Relaxed structures: P63/mmc C(0001) on C2/c Ta2O5(100)

16 cells of C(0001) on 3 of Ta2O5(100), with [11-20] along [010]; the film is strained by −1.5% and −2.8% in the plane and −0.1% along its normal. The learned potential PET-MAD placed the film on the substrate, for up to three pairs of terminations. DFT then relaxed up to 6 Å on each side of the interface, with the rest of the substrate held and the rest of the film rigid, and the same atoms of each slab alone.

The strained slab of P63/mmc C(0001) alone (C128), relaxed in r2SCAN+rVV10:
128
Lattice="4.8378 0 0 0 16.5326 0 0 0 25.6" pbc="T T F"
C 0.683 1.957 7.322
C 3.101 1.956 7.322
C 1.892 2.659 7.259
C 4.311 2.658 7.259
C 1.893 4.065 7.295
C 4.313 4.064 7.295
C 0.684 4.763 7.391
C 3.103 4.762 7.391
C 0.682 0.575 7.584
C 3.103 0.574 7.584
C 0.683 6.136 7.698
C 3.101 6.135 7.698
C 1.892 16.428 7.767
C 4.312 16.426 7.768
C 1.892 6.813 7.894
C 4.311 6.811 7.894
C 1.892 15.08 8.167
C 4.312 15.077 8.168
C 1.892 8.163 8.29
C 4.312 8.161 8.29
C 0.684 14.402 8.364
C 3.101 14.403 8.364
C 0.682 8.842 8.474
C 3.102 8.841 8.473
C 0.683 10.224 8.735
C 3.1 10.223 8.735
C 0.682 13.029 8.672
C 3.102 13.03 8.671
C 1.892 10.926 8.799
C 4.31 10.923 8.799
C 1.892 12.333 8.768
C 4.311 12.33 8.768
C 0.68 2.707 10.731
C 3.101 2.708 10.731
C 1.891 2.01 10.798
C 4.309 2.007 10.799
C 0.684 4.109 10.775
C 3.103 4.11 10.775
C 1.893 4.804 10.883
C 4.313 4.803 10.883
C 1.89 0.635 11.071
C 4.31 0.632 11.072
C 1.893 6.169 11.204
C 4.312 6.168 11.203
C 0.682 16.489 11.256
C 3.099 16.49 11.256
C 0.683 6.842 11.394
C 3.103 6.843 11.394
C 0.682 15.137 11.625
C 3.102 15.138 11.625
C 0.683 8.199 11.745
C 3.101 8.2 11.745
C 1.892 14.457 11.79
C 4.311 14.455 11.79
C 1.892 8.886 11.889
C 4.311 8.886 11.889
C 1.893 13.075 12.025
C 4.313 13.074 12.025
C 1.893 10.276 12.075
C 4.311 10.275 12.075
C 0.682 10.975 12.116
C 3.102 10.976 12.116
C 0.685 12.376 12.092
C 3.103 12.377 12.092
C 0.698 0.136 15.203
C 3.116 0.136 15.203
C 0.698 1.517 15.204
C 3.117 1.517 15.204
C 1.907 2.203 15.203
C 4.326 2.203 15.203
C 1.907 3.584 15.204
C 4.326 3.584 15.204
C 0.698 4.269 15.203
C 3.116 4.269 15.203
C 0.698 5.65 15.204
C 3.117 5.65 15.204
C 1.907 6.336 15.203
C 4.326 6.336 15.203
C 1.907 7.717 15.204
C 4.326 7.717 15.204
C 0.698 8.403 15.203
C 3.116 8.403 15.203
C 0.698 9.783 15.204
C 3.117 9.783 15.204
C 1.907 10.469 15.203
C 4.326 10.469 15.203
C 1.907 11.85 15.204
C 4.326 11.85 15.204
C 0.698 12.536 15.203
C 3.116 12.536 15.203
C 0.698 13.917 15.204
C 3.117 13.917 15.204
C 1.907 14.602 15.203
C 4.326 14.602 15.203
C 1.907 15.983 15.204
C 4.326 15.983 15.204
C 0.672 0.108 18.738
C 3.091 0.108 18.738
C 1.882 0.793 18.737
C 4.301 0.793 18.737
C 1.882 2.174 18.738
C 4.301 2.174 18.738
C 0.672 2.86 18.737
C 3.091 2.86 18.737
C 0.672 4.241 18.738
C 3.091 4.241 18.738
C 1.882 4.926 18.737
C 4.301 4.926 18.737
C 1.882 6.308 18.738
C 4.301 6.308 18.738
C 0.672 6.993 18.737
C 3.091 6.993 18.737
C 0.672 8.374 18.738
C 3.091 8.374 18.738
C 1.882 9.06 18.737
C 4.301 9.06 18.737
C 1.882 10.441 18.738
C 4.301 10.441 18.738
C 0.672 11.126 18.737
C 3.091 11.126 18.737
C 0.672 12.507 18.738
C 3.091 12.507 18.738
C 1.882 13.193 18.737
C 4.301 13.193 18.737
C 1.882 14.574 18.738
C 4.301 14.574 18.738
C 0.672 15.259 18.737
C 3.091 15.259 18.737
